Relaxed structures from a DFT study of C on O's site in a stack of amorphous SiO2 between W(110) electrodes with 1.8 more O per nm²

They can include metastable forms and reference structures, such as a clean host or a free molecule. Learned potentials proposed many of the starting structures, and made any amorphous part.

A periodic cell (O88Si42W80), relaxed in r2SCAN:
210
Lattice="10.3903 0 0 -0.9665 10.9352 0 -0.2517 0.1854 28.5245" pbc="T T T"
W 4.748 1.242 0.037
W 7.148 3.419 0.01
W 1.373 10.2 0.002
W 9.173 10.777 0.033
W 9.833 2.651 0.052
W 1.881 4.686 0.072
W 6.997 6.127 0.083
W 1.549 7.517 0.065
W 9.43 8.04 0.083
W 4.085 9.555 0.067
W 3.536 0.324 2.201
W 0.906 0.962 2.214
W 8.625 1.666 2.174
W 5.977 2.382 2.217
W 3.33 3.035 2.214
W 0.655 3.686 2.211
W 8.406 4.388 2.207
W 5.718 5.088 2.203
W 3.085 5.778 2.209
W 0.43 6.421 2.226
W 8.163 7.105 2.193
W 5.489 7.831 2.218
W 2.842 8.524 2.218
W 0.188 9.174 2.236
W 7.905 9.856 2.186
W 5.253 10.576 2.249
W 2.116 2.004 4.449
W 7.181 3.374 4.442
W 9.601 5.429 4.426
W 4.275 6.804 4.441
W 9.366 8.168 4.449
W 6.707 8.842 4.436
W 9.119 10.898 4.448
W 7.418 0.651 4.462
W 4.766 1.33 4.469
W 9.839 2.683 4.467
W 4.511 4.067 4.464
W 1.868 4.738 4.453
W 6.941 6.102 4.451
W 1.636 7.473 4.457
W 4.03 9.549 4.467
W 1.384 10.216 4.462
W 3.568 0.291 6.728
W 0.897 0.975 6.718
W 8.635 1.681 6.716
W 3.323 3.036 6.711
W 0.655 3.715 6.656
W 8.384 4.395 6.694
W 5.73 5.086 6.675
W 3.048 5.771 6.726
W 0.418 6.433 6.691
W 8.157 7.151 6.654
W 5.47 7.828 6.654
W 2.829 8.502 6.686
W 0.205 9.146 6.701
W 7.934 9.904 6.67
W 5.252 10.569 6.73
W 5.969 2.356 6.754
W 4.245 6.879 8.742
W 2.012 2.008 8.826
W 7.184 3.416 8.846
W 9.636 5.397 8.786
W 6.95 6.154 8.836
W 6.72 8.819 8.796
W 9.791 2.715 8.923
W 1.854 4.743 8.884
W 9.369 8.16 8.882
W 1.464 10.124 8.87
W 9.14 10.798 8.875
W 4.754 1.337 9.034
W 4.468 4.03 9.035
W 4.104 9.499 8.951
W 7.402 0.633 9.057
W 1.624 7.485 9.204
O 3.004 0.702 10.042
O 0.428 1.496 10.344
O 6.214 4.641 10.312
O 8.231 2.498 10.471
O 3.169 4.765 10.624
O 4.536 2.673 10.721
Si 7.58 7.807 10.933
Si 6.063 9.91 10.931
O 1.423 7.392 11.141
O 9.219 7.553 11.285
O 4.417 9.682 11.389
Si 6.923 5.582 11.516
Si 3.456 3.501 11.635
Si 0.75 1.901 11.919
O 2.11 2.726 12.008
Si 8.4 3.053 12.023
O 6.929 8.919 12.01
O 8.113 4.641 12.103
Si 0.199 7.574 12.179
O 9.925 2.805 12.457
O 5.808 5.879 12.639
O 0.856 0.618 12.849
O 0.15 9.022 12.857
Si 3.855 10.094 12.869
O 2.301 10.473 12.872
O 7.396 2.324 13.027
O 4.054 3.984 13.048
O 5.613 0.488 13.274
Si 0.797 10.36 13.423
O 0.279 6.532 13.452
Si 4.849 5.203 13.738
O 4.191 8.919 13.914
Si 6.762 1.265 14.057
O 3.872 6.324 14.32
O 7.885 0.226 14.588
Si 3.602 7.797 14.897
O 2.002 7.908 14.923
O 5.696 4.644 14.962
Si 0.675 6.979 14.977
O 0.706 10.376 15.034
O 6.086 2.038 15.306
O -0.435 7.974 15.591
Si 6.061 3.495 16.006
O 0.924 5.795 16.034
Si 8.479 0.11 16.089
Si -0.148 9.488 16.094
O 8.782 10.108 16.222
O 7.576 3.869 16.441
O 4.205 8.048 16.368
O 8.899 1.575 16.552
O -0.154 3.663 16.908
Si 8.778 3.044 17.139
O 6.393 10.438 17.056
O 4.982 3.46 17.208
Si 0.922 4.79 17.295
O 2.431 4.231 17.441
O 0.639 9.489 17.497
O 5.095 0.347 18.033
Si 4.165 7.876 17.973
Si 3.681 3.53 18.183
O 4.823 6.437 18.283
Si 5.5 10.48 18.366
O 2.634 8.057 18.508
O 3.213 2.052 18.637
O 8.36 2.973 18.683
O 0.429 5.402 18.725
O 5.103 8.957 18.73
Si 1.449 9.135 18.839
Si 4.034 0.783 19.187
O 4.15 4.314 19.529
O 6.715 4.973 19.543
O 2.071 10.489 19.471
O 7.194 0.276 19.623
Si 5.198 5.55 19.586
Si 7.777 3.803 19.93
O 0.416 8.562 19.936
Si 0.185 5.013 20.289
O 4.91 1.156 20.504
O 9.078 4.475 20.603
O 1.322 3.933 20.733
Si 6.503 1.173 20.804
O 7.042 2.701 20.854
O 4.964 6.476 20.875
O 0.343 6.301 21.223
Si 0.256 7.891 21.399
O 4.091 8.761 21.983
Si 5.086 7.477 22.13
O 9.232 8.311 22.06
O 6.841 0.512 22.235
Si 1.948 3.643 22.202
O 2.864 2.31 22.295
O 6.639 7.869 22.302
O 1.487 8.283 22.355
O 2.372 10.714 22.563
O 2.862 4.882 22.666
O 9.255 1.475 22.826
Si 2.746 9.173 22.809
Si 7.964 8.418 23.051
O 0.682 3.427 23.204
Si 8.051 0.482 23.298
Si 2.821 1.078 23.359
O 4.574 6.707 23.443
O 7.684 9.943 23.462
O 1.25 0.94 23.809
Si 0.064 2.048 23.776
Si 3.764 5.397 23.893
O 4.879 4.315 24.347
O 8.283 7.616 24.423
O 2.985 8.917 24.385
O 3.744 1.263 24.681
O 7.53 1 24.754
O 7.357 3.61 24.922
O 2.807 5.744 25.128
O 9.724 2.37 25.196
Si 6.074 4.459 25.418
Si 8.132 2.314 25.482
O 6.546 6.009 25.552
Si 7.907 6.864 25.791
Si 2.567 8.88 25.927
Si 3.38 1.043 26.286
O 1.576 7.62 26.304
O 1.816 10.305 26.294
O 1.93 1.867 26.422
O 9.109 5.941 26.355
Si 2.207 6.01 26.612
O 3.906 8.597 26.834
O 5.575 3.902 26.855
O 7.946 2.329 27.123
O 7.557 7.886 27.065
O 7.305 10.601 27.356
W 1.801 2.188 28.297
W 9.411 5.53 28.251
W 7.102 0.84 28.506
W 4.273 4.356 28.486
W 4.093 7.004 28.511
W 6.468 9.097 28.497
